Relaxed crystal structures

BaGa2O4 (P6322), relaxed in PBE:
{"group": "P6_322", "cell": {"a": 5.377, "c": 9.205}, "sites": [["Ba", "2b", 0, 0, 0.25], ["Ga", "4f", "1/3", "2/3", 0.0497], ["O", "2c", "1/3", "2/3", 0.25], ["O", "6g", 0.33, 0, 0]]}

PbGa2O4 (Ama2), relaxed in r2SCAN+rVV10:
{"group": "Ama2", "cell": {"a": 8.667, "b": 9.022, "c": 5.275}, "sites": [["Pb", "4b", 0.25, 0.0129, 0.992], ["Ga", "8c", 0.0538, 0.3371, 0.0101], ["O", "4b", 0.25, 0.351, 0.1473], ["O", "4a", 0, 0, 0.3254], ["O", "8c", 0.0651, 0.1749, 0.7997]]}

FeGa2O4 (I41/amd), relaxed in r2SCAN+rVV10:
{"group": "I4_1/amd", "origin": 2, "cell": {"a": 5.995, "c": 8.121}, "sites": [["Fe", "4a", 0, 0.75, 0.125], ["Ga", "8d", 0, 0, 0.5], ["O", "16h", 0, 0.4704, 0.2575]]}

FeGa2Se4 (I-4), relaxed in r2SCAN+rVV10:
{"group": "I-4", "cell": {"a": 5.604, "c": 10.664}, "sites": [["Fe", "2a", 0, 0, 0], ["Ga", "2b", 0, 0, 0.5], ["Ga", "2c", 0, 0.5, 0.25], ["Se", "8g", 0.2371, 0.2579, 0.632]]}

FeGa2S4 (I-4), relaxed in r2SCAN+rVV10:
{"group": "I-4", "cell": {"a": 5.351, "c": 10.149}, "sites": [["Fe", "2a", 0, 0, 0], ["Ga", "2b", 0, 0, 0.5], ["Ga", "2c", 0, 0.5, 0.25], ["S", "8g", 0.2421, 0.2512, 0.6297]]}

FeGa2Se4 (P-42m), relaxed in r2SCAN+rVV10:
{"group": "P-42m", "cell": {"a": 5.413, "c": 5.681}, "sites": [["Fe", "1a", 0, 0, 0], ["Ga", "2f", 0.5, 0, 0.5], ["Se", "4n", 0.2637, 0.2637, 0.2394]]}

FeGa2O4 (Imma), relaxed in r2SCAN+rVV10:
{"group": "Imma", "cell": {"a": 5.971, "b": 5.751, "c": 8.409}, "sites": [["Fe", "4a", 0, 0, 0], ["Ga", "4d", 0.25, 0.25, 0.75], ["Ga", "4e", 0, 0.25, 0.385], ["O", "8h", 0, 0.9855, 0.252], ["O", "8i", 0.2483, 0.25, 0.9847]]}

FeGa2Se4 (P-42c), relaxed in r2SCAN+rVV10:
{"group": "P-42c", "cell": {"a": 5.603, "c": 10.676}, "sites": [["Fe", "2e", 0, 0, 0], ["Ga", "2f", 0.5, 0.5, 0], ["Ga", "2d", 0, 0.5, 0.25], ["Se", "8n", 0.2613, 0.2408, 0.1318]]}

FeGa2S4 (I-42m), relaxed in r2SCAN+rVV10:
{"group": "I-42m", "cell": {"a": 5.15, "c": 10.869}, "sites": [["Fe", "2a", 0, 0, 0], ["Ga", "4d", 0, 0.5, 0.25], ["S", "8i", 0.2589, 0.2589, 0.1227]]}
